Relaxed structures from a DFT study of gaseous c-C4H3F5; name: 1,1,2,2,3-pentafluorocyclobutane

They can include metastable forms and fragments. An ion may have rearranged or come apart. Learned potentials proposed many of the starting structures.

The neutral form of the molecule with SMILES FC1(F)CC(F)C1(F)F (4 C, 5 F and 3 H atoms, singlet), relaxed in ωB97X-D3(BJ):
12
pbc="F F F"
F -1.629 1.198 -0.449
C -1.011 0.233 0.275
F -1.895 -0.269 1.152
C 0.352 0.679 0.814
C 1.015 0.011 -0.41
F 2.13 -0.735 -0.157
C -0.287 -0.787 -0.651
F -0.728 -0.894 -1.914
F -0.245 -2.012 -0.096
H 0.491 1.749 0.947
H 0.594 0.129 1.724
H 1.213 0.698 -1.235

The cation of the molecule with SMILES FC1(F)CC(F)C1(F)F (4 C, 5 F and 3 H atoms, charge +1, doublet), relaxed in ωB97X-D3(BJ):
12
pbc="F F F"
F -2.099 0.904 0.199
C -1.071 0.266 0.627
F -1.353 -0.638 1.494
C 0.307 0.874 0.586
C 1.041 -0.201 -0.236
F 1.563 -1.158 0.565
C -0.167 -0.797 -0.978
F -0.581 -0.207 -2.045
F -0.428 -2.046 -0.927
H 0.261 1.831 0.064
H 0.733 0.994 1.585
H 1.795 0.179 -0.932

The anion of the molecule with SMILES FC1(F)CC(F)C1(F)F (4 C, 5 F and 3 H atoms, charge -1, doublet), relaxed in ωB97X-D3(BJ):
12
pbc="F F F"
F -2.053 0.928 0.037
C -0.99 0.136 0.386
F -1.424 -0.634 1.418
C 0.334 0.878 0.602
C 0.908 0.052 -0.522
F 2.158 -1.15 0.748
C -0.353 -0.642 -0.801
F -0.972 -0.358 -2.027
F -0.432 -2.004 -0.724
H 0.236 1.96 0.443
H 0.799 0.667 1.569
H 1.788 0.169 -1.129

The neutral form of the molecule with SMILES F[C]1CC(F)C1(F)F (4 C, 4 F and 3 H atoms, doublet), relaxed in ωB97X-D3(BJ):
11
pbc="F F F"
F 2.381 0.37 0.025
C 1.1 0.193 -0.246
C -0.032 1.144 -0.011
C -0.958 -0.1 0.045
F -1.782 -0.215 -1.043
C 0.284 -1.039 -0.022
F 0.518 -1.672 1.166
F 0.276 -1.987 -0.979
H -0.267 1.832 -0.827
H 0.019 1.7 0.931
H -1.54 -0.225 0.959

The cation of the molecule with SMILES F[C]1CC(F)C1(F)F (4 C, 4 F and 3 H atoms, charge +1, singlet), relaxed in ωB97X-D3(BJ):
11
pbc="F F F"
F 1.715 0.548 -1.147
C 1.028 0.215 -0.15
C 0.062 1.076 0.507
C -0.899 -0.052 -0.107
F -1.304 0.227 -1.352
C 0.295 -1.113 -0.077
F 0.349 -1.723 1.094
F 0.447 -1.925 -1.087
H -0.016 2.101 0.15
H 0.03 0.975 1.594
H -1.706 -0.329 0.575

The anion of the molecule with SMILES F[C]1CC(F)C1(F)F (4 C, 4 F and 3 H atoms, charge -1, singlet), relaxed in ωB97X-D3(BJ):
11
pbc="F F F"
F 0.274 -2.387 -0.065
C 0.075 -1.071 -0.576
C -1.081 -0.28 0.046
C -0.175 0.947 -0.135
F -0.201 1.893 0.892
C 1.005 -0.04 -0.11
F 2.147 0.278 -0.844
F 1.527 -0.119 1.2
H -2.052 -0.278 -0.464
H -1.237 -0.433 1.128
H -0.283 1.49 -1.074

The neutral form of the molecule with SMILES FC1[CH]C(F)(F)C1(F)F (4 C, 5 F and 2 H atoms, doublet), relaxed in ωB97X-D3(BJ):
11
pbc="F F F"
F 0.386 1.866 1.193
C 0.186 1.102 0.07
C -1.122 0.375 -0.014
C -0.483 -0.967 -0.183
F -0.825 -1.916 0.714
F -0.603 -1.515 -1.417
C 0.903 -0.281 0.071
F 1.449 -0.606 1.251
F 1.817 -0.455 -0.899
H 0.445 1.702 -0.81
H -2.153 0.695 0.025

The cation of the molecule with SMILES FC1[CH]C(F)(F)C1(F)F (4 C, 5 F and 2 H atoms, charge +1, singlet), relaxed in ωB97X-D3(BJ):
11
pbc="F F F"
F -0.243 2.115 0.416
C 0.169 0.946 -0.115
C -0.733 -0.209 0.229
C -1.062 -1.133 -0.689
F -1.877 -2.1 -0.467
F -0.593 -1.148 -1.898
C 1.364 0.432 0.607
F 1.549 0.636 1.829
F 2.209 -0.314 0.052
H 0.384 1.027 -1.185
H -1.167 -0.252 1.22

The anion of the molecule with SMILES FC1[CH]C(F)(F)C1(F)F (4 C, 5 F and 2 H atoms, charge -1, singlet), relaxed in ωB97X-D3(BJ):
11
pbc="F F F"
F -2.099 -0.673 -0.541
C -1.086 0.103 0.211
C -0.099 -0.631 0.973
C 1.012 -0.313 0.132
F 2.12 0.387 0.664
F 1.701 -1.318 -0.599
C 0.059 0.554 -0.701
F -0.052 0.259 -2.029
F 0.324 1.906 -0.66
H -1.723 0.888 0.638
H -0.158 -1.163 1.912
